Relaxed structures from a DFT study of atomic H adsorbed on Ni/Si-terminated NiSi(111) precovered with 1.3 (Cp) per nm²

They can include metastable forms and reference structures, such as a clean host or a free molecule. Learned potentials proposed many of the starting structures, and made any amorphous part.

A slab (C10H11Ni56Si64), relaxed in rev-vdW-DF2 with the first 68 atoms held:
141
Lattice="12.7812 0 0 -2.3901 12.0786 0 0 0 25" pbc="T T F"
Si 12.391 1.375 6
Si 5.402 4.395 6
Si 11.195 7.415 6
Si 4.207 10.434 6
Ni 7.761 0.351 6.214
Ni 0.773 3.371 6.214
Ni 6.566 6.391 6.214
Ni -0.422 9.41 6.214
Si 2.795 2.331 6.349
Si 8.588 5.351 6.349
Si 1.6 8.37 6.349
Si 7.393 11.39 6.349
Si 8.068 2.721 6.425
Si 1.08 5.741 6.425
Si 6.873 8.76 6.425
Si -0.115 11.78 6.425
Ni 10.09 1.681 6.56
Ni 3.102 4.701 6.56
Ni 8.895 7.721 6.56
Ni 1.907 10.74 6.56
Si 5.46 0.657 6.774
Si 11.253 3.677 6.774
Si 4.265 6.697 6.774
Si 10.058 9.716 6.774
Ni 4.741 2.824 7.511
Ni 10.534 5.844 7.511
Ni 3.546 8.863 7.511
Ni 9.339 11.883 7.511
Ni 1.213 1.257 7.78
Ni 7.007 4.277 7.78
Ni 0.018 7.296 7.78
Ni 5.811 10.316 7.78
Si 7.483 0.404 8.517
Si 0.494 3.424 8.517
Si 6.288 6.443 8.517
Si -0.701 9.463 8.517
Ni 8.646 2.4 8.731
Ni 1.658 5.42 8.731
Ni 7.451 8.439 8.731
Ni 0.463 11.459 8.731
Si 10.668 1.36 8.866
Si 3.16 1.75 8.942
Si 3.68 4.379 8.866
Si 8.953 4.77 8.942
Si 9.473 7.399 8.866
Si 1.965 7.789 8.942
Si 2.485 10.419 8.866
Si 7.758 10.809 8.942
Ni 5.182 0.71 9.077
Ni 10.975 3.73 9.077
Ni 3.987 6.749 9.077
Ni 9.78 9.769 9.077
Si 6.345 2.706 9.291
Si -0.643 5.725 9.291
Si 5.15 8.745 9.291
Si -1.838 11.765 9.291
Ni -0.167 1.853 10.028
Ni 5.627 4.873 10.028
Ni -1.362 7.892 10.028
Ni 4.432 10.912 10.028
Ni 9.087 0.286 10.296
Ni 2.099 3.305 10.296
Ni 7.892 6.325 10.296
Ni 0.903 9.345 10.296
Si 8.368 2.453 11.033
Si 1.38 5.472 11.033
Si 7.173 8.492 11.033
Si 0.185 11.512 11.033
Ni 3.736 1.43 11.223
Ni 8.324 10.509 11.248
Ni 9.527 4.474 11.296
Ni 2.534 7.488 11.287
Si 5.756 0.396 11.38
Si 11.547 3.379 11.41
Si 4.547 6.386 11.432
Si 9.833 6.838 11.388
Si 10.336 9.458 11.389
Si 2.855 9.846 11.388
Si 11.046 0.763 11.493
Si 4.046 3.772 11.514
Ni -0.939 5.737 11.544
Ni 6.084 2.736 11.587
Ni 4.864 8.754 11.554
Ni -2.095 11.804 11.599
Si 1.455 1.738 11.776
Si 7.228 4.747 11.754
Si 0.244 7.737 11.841
Si 6.058 10.758 11.845
Ni 0.709 3.908 12.534
Ni 7.659 0.87 12.609
Ni 6.487 6.926 12.563
Ni -0.544 9.931 12.611
Ni 9.946 2.36 12.816
Ni 8.728 8.356 12.78
Ni 1.738 11.389 12.763
Ni 2.968 5.339 12.864
Si 3.435 1.346 13.633
Ni 10.28 6.409 13.561
Ni 3.313 9.442 13.573
Si 8.047 10.441 13.647
Ni 11.623 0.423 13.728
Ni 4.639 3.404 13.74
Si 9.115 4.375 13.677
Si 2.187 7.389 13.667
Ni 6.832 4.725 13.923
Si -0.557 5.331 13.897
Si 5.287 8.388 13.919
Si 10.624 8.73 13.913
Si 3.65 11.763 13.911
Ni 1.088 1.724 13.956
Si 11.891 2.823 14.024
Si 4.889 5.853 14.044
Si 6.821 2.499 14.086
Ni -0.127 7.603 14.098
Ni 5.692 10.657 14.086
Si -1.378 11.575 14.097
Si 9.38 0.644 14.191
Si 2.394 3.548 14.22
Si 1.144 9.712 14.186
Si 8.097 6.677 14.261
C 6.214 0.306 15.73
H 7.871 7.059 15.705
C 10.791 9.348 15.732
C 7.172 1.532 15.761
C -1.047 10.582 15.766
C 8.606 0.935 15.919
C 0.393 9.994 15.922
C -1.143 8.191 16.194
C 4.669 11.218 16.175
H 5.269 0.451 16.272
C 0.177 8.545 16.29
H 9.836 9.481 16.26
C 5.992 11.564 16.275
H 11.221 7.229 16.493
H 4.251 10.254 16.467
H 9.248 1.492 16.617
H 6.941 2.199 16.608
H 1.028 10.559 16.62
H -1.283 11.245 16.616
H 0.969 7.905 16.682
H 6.78 10.918 16.665

A slab (C10H11Ni56Si64), relaxed in rev-vdW-DF2 with the first 68 atoms held:
141
Lattice="12.7812 0 0 -2.3901 12.0786 0 0 0 25" pbc="T T F"
Si 12.391 1.375 6
Si 5.402 4.395 6
Si 11.195 7.415 6
Si 4.207 10.434 6
Ni 7.761 0.351 6.214
Ni 0.773 3.371 6.214
Ni 6.566 6.391 6.214
Ni -0.422 9.41 6.214
Si 2.795 2.331 6.349
Si 8.588 5.351 6.349
Si 1.6 8.37 6.349
Si 7.393 11.39 6.349
Si 8.068 2.721 6.425
Si 1.08 5.741 6.425
Si 6.873 8.76 6.425
Si -0.115 11.78 6.425
Ni 10.09 1.681 6.56
Ni 3.102 4.701 6.56
Ni 8.895 7.721 6.56
Ni 1.907 10.74 6.56
Si 5.46 0.657 6.774
Si 11.253 3.677 6.774
Si 4.265 6.697 6.774
Si 10.058 9.716 6.774
Ni 4.741 2.824 7.511
Ni 10.534 5.844 7.511
Ni 3.546 8.863 7.511
Ni 9.339 11.883 7.511
Ni 1.213 1.257 7.78
Ni 7.007 4.277 7.78
Ni 0.018 7.296 7.78
Ni 5.811 10.316 7.78
Si 7.483 0.404 8.517
Si 0.494 3.424 8.517
Si 6.288 6.443 8.517
Si -0.701 9.463 8.517
Ni 8.646 2.4 8.731
Ni 1.658 5.42 8.731
Ni 7.451 8.439 8.731
Ni 0.463 11.459 8.731
Si 10.668 1.36 8.866
Si 3.16 1.75 8.942
Si 3.68 4.379 8.866
Si 8.953 4.77 8.942
Si 9.473 7.399 8.866
Si 1.965 7.789 8.942
Si 2.485 10.419 8.866
Si 7.758 10.809 8.942
Ni 5.182 0.71 9.077
Ni 10.975 3.73 9.077
Ni 3.987 6.749 9.077
Ni 9.78 9.769 9.077
Si 6.345 2.706 9.291
Si -0.643 5.725 9.291
Si 5.15 8.745 9.291
Si -1.838 11.765 9.291
Ni -0.167 1.853 10.028
Ni 5.627 4.873 10.028
Ni -1.362 7.892 10.028
Ni 4.432 10.912 10.028
Ni 9.087 0.286 10.296
Ni 2.099 3.305 10.296
Ni 7.892 6.325 10.296
Ni 0.903 9.345 10.296
Si 8.368 2.453 11.033
Si 1.38 5.472 11.033
Si 7.173 8.492 11.033
Si 0.185 11.512 11.033
Ni 3.722 1.45 11.248
Ni 2.532 7.489 11.248
Ni 8.336 10.487 11.227
Ni 9.529 4.473 11.268
Si 5.769 0.399 11.395
Si 11.514 3.382 11.394
Si 4.586 6.441 11.407
Si 9.856 6.793 11.415
Si 10.335 9.425 11.392
Si 11.036 0.745 11.451
Si 4.038 3.826 11.459
Si 2.848 9.858 11.466
Ni 6.055 2.762 11.584
Ni -0.902 5.731 11.56
Ni 4.868 8.796 11.589
Ni -2.104 11.772 11.56
Si 1.443 1.72 11.816
Si 7.245 4.74 11.769
Si 0.253 7.761 11.818
Si 6.051 10.783 11.795
Ni 7.703 0.881 12.546
Ni 0.637 3.908 12.61
Ni 6.514 6.926 12.595
Ni -0.547 9.951 12.612
Ni 9.918 2.258 12.826
Ni 2.966 5.445 12.795
Ni 8.741 8.293 12.785
Ni 1.775 11.484 12.8
Si 3.41 1.451 13.631
Ni 10.411 6.366 13.606
Si 2.229 7.498 13.628
Si 8.027 10.337 13.629
Ni 11.61 0.332 13.658
Ni 4.518 3.517 13.686
Si 9.191 4.339 13.665
Ni 3.341 9.566 13.696
Si 6.446 2.352 13.943
Si 11.805 2.705 13.934
Ni 6.843 4.613 13.934
Si 10.611 8.726 13.926
Si -0.232 5.514 14.049
Si 4.921 5.87 14.008
Si 5.292 8.422 13.96
Ni 5.668 10.684 13.986
Si 3.734 11.921 14.011
Ni 1.103 1.716 14.059
Ni -0.084 7.756 14.057
Si -1.414 11.55 14.058
Si 9.379 0.46 14.211
Si 2.33 3.781 14.191
Si 1.145 9.818 14.197
Si 8.171 6.57 14.256
C 11.991 3.343 15.749
H 7.943 6.917 15.708
C 10.796 9.366 15.741
C 0.124 4.599 15.761
C -1.07 10.623 15.764
C 1.579 4.055 15.928
C 0.385 10.082 15.933
C 0.096 2.207 16.189
C -1.097 8.23 16.179
C 1.407 2.6 16.283
H 11.044 3.449 16.298
C 0.214 8.623 16.28
H 9.851 9.469 16.293
H 12.488 1.232 16.484
H 11.295 7.253 16.468
H 2.206 4.634 16.621
H -0.127 5.271 16.6
H 1.006 10.657 16.635
H -1.327 11.289 16.606
H 2.222 1.98 16.659
H 1.027 8.003 16.66

A slab (C10H10Ni56Si64), relaxed in rev-vdW-DF2 with the first 68 atoms held:
140
Lattice="12.7812 0 0 -2.3901 12.0786 0 0 0 25" pbc="T T F"
Si 12.391 1.375 6
Si 5.402 4.395 6
Si 11.195 7.415 6
Si 4.207 10.434 6
Ni 7.761 0.351 6.214
Ni 0.773 3.371 6.214
Ni 6.566 6.391 6.214
Ni -0.422 9.41 6.214
Si 2.795 2.331 6.349
Si 8.588 5.351 6.349
Si 1.6 8.37 6.349
Si 7.393 11.39 6.349
Si 8.068 2.721 6.425
Si 1.08 5.741 6.425
Si 6.873 8.76 6.425
Si -0.115 11.78 6.425
Ni 10.09 1.681 6.56
Ni 3.102 4.701 6.56
Ni 8.895 7.721 6.56
Ni 1.907 10.74 6.56
Si 5.46 0.657 6.774
Si 11.253 3.677 6.774
Si 4.265 6.697 6.774
Si 10.058 9.716 6.774
Ni 4.741 2.824 7.511
Ni 10.534 5.844 7.511
Ni 3.546 8.863 7.511
Ni 9.339 11.883 7.511
Ni 1.213 1.257 7.78
Ni 7.007 4.277 7.78
Ni 0.018 7.296 7.78
Ni 5.811 10.316 7.78
Si 7.483 0.404 8.517
Si 0.494 3.424 8.517
Si 6.288 6.443 8.517
Si -0.701 9.463 8.517
Ni 8.646 2.4 8.731
Ni 1.658 5.42 8.731
Ni 7.451 8.439 8.731
Ni 0.463 11.459 8.731
Si 10.668 1.36 8.866
Si 3.16 1.75 8.942
Si 3.68 4.379 8.866
Si 8.953 4.77 8.942
Si 9.473 7.399 8.866
Si 1.965 7.789 8.942
Si 2.485 10.419 8.866
Si 7.758 10.809 8.942
Ni 5.182 0.71 9.077
Ni 10.975 3.73 9.077
Ni 3.987 6.749 9.077
Ni 9.78 9.769 9.077
Si 6.345 2.706 9.291
Si -0.643 5.725 9.291
Si 5.15 8.745 9.291
Si -1.838 11.765 9.291
Ni -0.167 1.853 10.028
Ni 5.627 4.873 10.028
Ni -1.362 7.892 10.028
Ni 4.432 10.912 10.028
Ni 9.087 0.286 10.296
Ni 2.099 3.305 10.296
Ni 7.892 6.325 10.296
Ni 0.903 9.345 10.296
Si 8.368 2.453 11.033
Si 1.38 5.472 11.033
Si 7.173 8.492 11.033
Si 0.185 11.512 11.033
Ni 3.737 1.43 11.22
Ni 9.529 4.442 11.237
Ni 8.326 10.51 11.247
Ni 2.531 7.489 11.284
Si 5.761 0.402 11.379
Si 11.557 3.381 11.405
Si 4.539 6.388 11.415
Si 9.822 6.819 11.428
Si 10.332 9.452 11.389
Si 2.852 9.851 11.386
Si 11.051 0.76 11.486
Si 4.046 3.77 11.519
Ni -0.941 5.736 11.542
Ni 4.858 8.76 11.549
Ni 6.087 2.74 11.587
Ni -2.094 11.803 11.598
Si 1.457 1.739 11.777
Si 7.232 4.756 11.777
Si 0.242 7.737 11.844
Si 6.06 10.76 11.843
Ni 0.711 3.916 12.541
Ni 6.485 6.922 12.518
Ni 7.662 0.879 12.612
Ni -0.546 9.938 12.614
Ni 9.957 2.353 12.803
Ni 8.719 8.351 12.822
Ni 1.743 11.397 12.763
Ni 2.975 5.345 12.868
Si 3.444 1.359 13.629
Si 9.166 4.367 13.625
Ni 10.302 6.44 13.619
Ni 3.312 9.449 13.569
Si 8.056 10.459 13.644
Ni 11.631 0.433 13.726
Ni 4.65 3.425 13.749
Si 2.186 7.397 13.668
Si -0.537 5.345 13.906
Si 5.27 8.373 13.905
Si 10.633 8.765 13.924
Si 3.657 11.767 13.909
Ni 1.095 1.736 13.957
Si 11.892 2.831 14.02
Ni 6.864 4.745 13.967
Si 4.906 5.865 14.04
Si 6.823 2.511 14.099
Ni -0.123 7.621 14.106
Ni 5.696 10.649 14.084
Si -1.371 11.588 14.101
Si 9.383 0.646 14.189
Si 2.4 3.558 14.228
Si 8.114 6.609 14.239
Si 1.147 9.721 14.186
C 6.222 0.302 15.73
C 10.806 9.376 15.745
C 7.18 1.528 15.766
C -1.028 10.607 15.774
C 8.614 0.93 15.919
C 0.41 10.015 15.925
C -1.129 8.216 16.204
C 4.677 11.212 16.172
H 5.278 0.443 16.275
C 0.192 8.567 16.297
H 9.852 9.509 16.274
C 6.001 11.558 16.271
H 11.232 7.257 16.508
H 4.258 10.249 16.463
H 9.258 1.483 16.618
H 6.951 2.192 16.616
H 1.052 10.578 16.619
H -1.259 11.275 16.622
H 0.984 7.926 16.688
H 6.789 10.912 16.66
